Relaxed structures: Si0.78125Ge0.125Sn0.09375/Si0.25Ge0.75 on Ge0.96875Sn0.03125(001)

Each layer is strained to the substrate's lattice, and an alloy is one quasirandom cell.

Bulk Si0.78125Ge0.125Sn0.09375, strained in its (001) plane (4 Ge, 25 Si and 3 Sn atoms), relaxed in r2SCAN+rVV10:
32
Lattice="8.0299 0 0 0 8.0299 0 0 0 10.9225" pbc="T T T"
Si 4.18 0.014 0.577
Si 7.868 0.009 0.587
Ge 4.057 4.014 0.672
Si 7.984 4.02 0.682
Sn 2.011 7.948 1.909
Si 1.984 4.098 1.953
Si 6.024 0.023 2.063
Si 6.042 3.998 2.093
Si 6.026 2.005 3.416
Si 6.005 6.026 3.399
Sn 1.995 2.102 3.511
Ge 2.029 5.921 3.484
Si 4.165 1.992 4.848
Si 4.059 6.024 4.803
Ge 7.987 6.005 4.834
Si 7.87 2.014 4.879
Si 4.057 0.005 6.149
Si 7.991 0.03 6.173
Ge 4.076 4.003 6.176
Si 7.974 3.976 6.198
Si 2.008 0.12 7.413
Si 1.987 3.895 7.447
Si 6.025 8.02 7.54
Si 6.047 4.021 7.566
Si 6.031 6.008 8.848
Si 2.004 1.998 8.871
Si 6.027 2.021 8.854
Sn 1.997 6.034 8.877
Si 4.045 2.003 10.182
Si 8 2.022 10.212
Si 4.171 6.036 10.256
Si 7.87 6.014 10.287

Bulk Si0.25Ge0.75, strained in its (001) plane (24 Ge and 8 Si atoms), relaxed in r2SCAN+rVV10:
32
Lattice="8.0299 0 0 0 8.0299 0 0 0 11.058" pbc="T T T"
Ge 8.021 4.021 0.699
Ge 4.025 4.052 0.666
Ge 4.021 7.993 0.66
Ge 8.025 8.024 0.693
Ge 2.014 4.02 2.072
Ge 6.017 4.044 2.104
Ge 2.018 8.026 2.079
Ge 6.013 8.002 2.11
Ge 2.035 2.013 3.491
Ge 5.995 2.016 3.498
Ge 2.004 6.019 3.474
Si 6.025 6.014 3.481
Ge 4.038 5.99 4.844
Ge 0 2.012 4.898
Si 4.015 2.039 4.872
Ge 8.006 6.017 4.867
Ge 4.023 0.02 6.197
Si 0.017 4.027 6.248
Si 3.996 3.997 6.22
Si 8.022 8.017 6.227
Si 2.014 4.02 7.552
Ge 6.014 4.042 7.579
Ge 1.988 8.025 7.573
Ge 6.042 8.001 7.603
Ge 2.003 2.039 8.943
Ge 6.027 2.012 8.966
Ge 2.035 5.99 8.959
Si 5.996 6.017 8.981
Si 4.038 6.018 10.324
Ge 8.006 6.014 10.332
Ge 0 2.016 10.363
Ge 4.015 2.012 10.354

A superlattice of the two layers (45 Ge, 46 Si and 5 Sn atoms), relaxed in r2SCAN:
96
Lattice="8.0299 0 0 0 8.0299 0 0 0 32.9706" pbc="T T T"
Si 4.172 0.015 0.603
Si 7.877 8.013 0.623
Ge 4.045 4.013 0.71
Si 7.996 4.047 0.738
Sn 2.013 7.948 1.942
Si 1.987 4.105 1.998
Si 6.039 4.022 2.115
Si 6.021 8.029 2.075
Si 6.028 2.003 3.412
Si 6 6.028 3.431
Sn 1.993 2.103 3.542
Ge 2.034 5.926 3.518
Si 4.06 6.027 4.831
Si 4.174 1.992 4.857
Si 7.861 2.014 4.889
Ge 7.985 6.007 4.853
Si 4.06 0.009 6.16
Si 7.988 0.032 6.183
Ge 4.08 4 6.187
Si 7.972 3.975 6.206
Si 2.008 0.122 7.414
Si 1.986 3.893 7.449
Si 6.026 8.021 7.545
Si 6.05 4.021 7.573
Si 6.029 2.02 8.85
Si 6.032 6.01 8.847
Si 2.004 1.996 8.865
Sn 1.996 6.034 8.874
Si 4.044 2.001 10.165
Si 8.001 2.019 10.199
Si 4.172 6.035 10.248
Si 7.87 6.016 10.283
Si 4.182 0.018 11.48
Si 7.868 0.013 11.502
Ge 4.059 4.007 11.576
Si 7.984 4.013 11.584
Si 1.983 4.089 12.843
Sn 2.016 7.952 12.813
Si 6.018 0.032 12.968
Si 6.045 3.986 12.991
Si 6.023 2.007 14.341
Si 6.002 6.022 14.265
Sn 2.002 2.107 14.416
Ge 2.032 5.911 14.364
Si 4.069 5.994 15.664
Ge 7.978 6.004 15.682
Si 4.157 2.021 15.774
Si 7.883 2.012 15.781
Ge 4.052 7.999 17.049
Ge 7.993 0.003 17.097
Ge 4.082 4.034 17.089
Ge 7.968 4 17.115
Ge 2.02 0.007 18.444
Ge 2.013 4.004 18.435
Ge 6.009 7.982 18.54
Ge 6.02 4.058 18.569
Ge 2.003 6.016 19.832
Ge 2.036 2.011 19.877
Ge 5.993 2.007 19.913
Si 6.025 6.02 19.924
Ge 4.02 5.992 21.24
Ge 0.005 2.007 21.291
Si 4.01 2.035 21.269
Ge 8.023 6.02 21.264
Ge 4.015 0.019 22.591
Si 0.023 4.026 22.636
Si 3.989 3.996 22.61
Si 8.029 8.017 22.62
Si 2.013 4.019 23.939
Ge 6.014 4.043 23.963
Ge 1.986 8.026 23.962
Ge 6.042 8 23.988
Ge 2.002 2.038 25.319
Ge 2.034 5.992 25.336
Ge 6.027 2.013 25.35
Si 5.997 6.016 25.366
Ge 0.008 2.018 26.738
Ge 4.006 2.01 26.726
Si 4.031 6.022 26.701
Ge 8.013 6.013 26.711
Ge 0.009 4.019 28.133
Ge 4.006 4.05 28.088
Ge 0.003 8.028 28.12
Ge 4.011 7.997 28.096
Ge 2.02 4.025 29.539
Ge 6.01 4.038 29.485
Ge 2.011 8.026 29.527
Ge 6.018 8.014 29.518
Si 6.023 6.001 30.838
Ge 5.993 2.038 30.893
Ge 2.003 6.032 30.947
Ge 2.037 2.006 30.954
Si 4.049 2.007 32.303
Ge 7.997 2.037 32.324
Ge 4.096 6.033 32.251
Ge 7.943 6.004 32.27
